Relaxed structures from a DFT study of cyclo[CH2CHCHCHCHCH] adsorbed on Ru(0001)

They can include metastable forms and reference structures, such as a clean host or a free molecule. Learned potentials proposed many of the starting structures, and made any amorphous part.

A slab (C6H7Ru64), relaxed in rev-vdW-DF2 with the first 32 atoms held:
77
Lattice="10.8425 0 0 -5.4212 9.3898 0 0 0 22.5" pbc="T T F"
Ru 0 1.565 6
Ru 2.711 1.565 6
Ru 5.421 1.565 6
Ru 8.132 1.565 6
Ru -1.355 3.912 6
Ru 1.355 3.912 6
Ru 4.066 3.912 6
Ru 6.777 3.912 6
Ru -2.711 6.26 6
Ru 0 6.26 6
Ru 2.711 6.26 6
Ru 5.421 6.26 6
Ru -4.066 8.607 6
Ru -1.355 8.607 6
Ru 1.355 8.607 6
Ru 4.066 8.607 6
Ru 1.355 0.783 8.138
Ru 4.066 0.783 8.138
Ru 6.777 0.783 8.138
Ru 9.487 0.783 8.138
Ru 0 3.13 8.138
Ru 2.711 3.13 8.138
Ru 5.421 3.13 8.138
Ru 8.132 3.13 8.138
Ru -1.355 5.477 8.138
Ru 1.355 5.477 8.138
Ru 4.066 5.477 8.138
Ru 6.777 5.477 8.138
Ru -2.711 7.825 8.138
Ru 0 7.825 8.138
Ru 2.711 7.825 8.138
Ru 5.421 7.825 8.138
Ru 5.429 6.259 10.249
Ru 0.008 1.558 10.261
Ru 2.714 1.562 10.278
Ru 5.428 1.555 10.281
Ru 8.144 1.564 10.276
Ru -1.351 3.911 10.262
Ru 1.365 3.91 10.26
Ru 4.076 3.907 10.265
Ru 6.782 3.9 10.255
Ru -2.71 6.251 10.269
Ru 0.007 6.253 10.28
Ru 2.718 6.258 10.264
Ru -4.066 8.602 10.268
Ru -1.35 8.602 10.282
Ru 1.357 8.606 10.281
Ru 4.065 8.608 10.254
Ru 1.371 0.804 12.325
Ru 4.065 0.785 12.334
Ru 6.788 0.784 12.333
Ru 9.482 0.816 12.323
Ru 0.006 3.131 12.332
Ru 2.692 3.111 12.326
Ru 5.432 3.088 12.335
Ru 8.161 3.105 12.322
Ru -1.327 5.472 12.325
Ru 1.333 5.464 12.326
Ru -2.686 7.837 12.328
Ru 0.008 7.814 12.334
Ru 2.689 7.849 12.335
Ru 4.062 5.468 12.351
Ru 6.807 5.468 12.385
Ru 5.432 7.848 12.386
C 5.562 4.913 14.429
C 4.327 7.061 14.428
C 4.293 5.612 14.478
C 6.814 5.61 14.547
C 5.559 7.792 14.549
H 5.544 3.83 14.638
H 3.381 7.591 14.636
H -3.137 7.575 14.784
H 7.651 5.008 14.919
H 3.432 5.117 14.936
H 5.46 8.819 14.92
C 6.77 7.037 15.057
H 6.758 7.028 16.171

A slab (C6H7Ru64), relaxed in rev-vdW-DF2 with the first 32 atoms held:
77
Lattice="10.8425 0 0 -5.4212 9.3898 0 0 0 22.5" pbc="T T F"
Ru 0 1.565 6
Ru 2.711 1.565 6
Ru 5.421 1.565 6
Ru 8.132 1.565 6
Ru -1.355 3.912 6
Ru 1.355 3.912 6
Ru 4.066 3.912 6
Ru 6.777 3.912 6
Ru -2.711 6.26 6
Ru 0 6.26 6
Ru 2.711 6.26 6
Ru 5.421 6.26 6
Ru -4.066 8.607 6
Ru -1.355 8.607 6
Ru 1.355 8.607 6
Ru 4.066 8.607 6
Ru 1.355 0.783 8.138
Ru 4.066 0.783 8.138
Ru 6.777 0.783 8.138
Ru 9.487 0.783 8.138
Ru 0 3.13 8.138
Ru 2.711 3.13 8.138
Ru 5.421 3.13 8.138
Ru 8.132 3.13 8.138
Ru -1.355 5.477 8.138
Ru 1.355 5.477 8.138
Ru 4.066 5.477 8.138
Ru 6.777 5.477 8.138
Ru -2.711 7.825 8.138
Ru 0 7.825 8.138
Ru 2.711 7.825 8.138
Ru 5.421 7.825 8.138
Ru 2.709 1.556 10.238
Ru 0.007 1.561 10.264
Ru 5.429 1.566 10.257
Ru 8.137 1.56 10.274
Ru -1.343 3.907 10.268
Ru 1.362 3.913 10.263
Ru 4.079 3.908 10.257
Ru 6.776 3.906 10.267
Ru -2.7 6.26 10.268
Ru 0.013 6.26 10.277
Ru 2.723 6.262 10.28
Ru 5.426 6.256 10.274
Ru -4.058 8.601 10.265
Ru -1.345 8.601 10.262
Ru 1.37 8.604 10.281
Ru 4.07 8.602 10.266
Ru 1.322 0.758 12.317
Ru 9.503 0.782 12.329
Ru -0.013 3.128 12.321
Ru 8.177 3.153 12.316
Ru -1.339 5.481 12.326
Ru 1.347 5.498 12.326
Ru 6.821 5.502 12.316
Ru -2.712 7.804 12.321
Ru 0.014 7.799 12.327
Ru 2.72 7.826 12.338
Ru 5.43 7.836 12.33
Ru 4.056 0.767 12.354
Ru 6.794 0.815 12.363
Ru 2.699 3.12 12.353
Ru 4.1 5.47 12.364
Ru 5.463 3.15 12.454
C 5.728 1.896 14.315
C 4.515 3.98 14.318
C 4.478 1.115 14.452
C 3.246 1.847 14.547
C 3.217 3.281 14.452
H 6.646 1.306 14.553
H 4.455 5.07 14.556
H 4.52 0.124 14.918
H 2.355 1.329 14.913
H 2.379 3.804 14.925
C 5.662 3.252 15.043
H 6.61 3.805 14.989
H 5.401 3.098 16.114
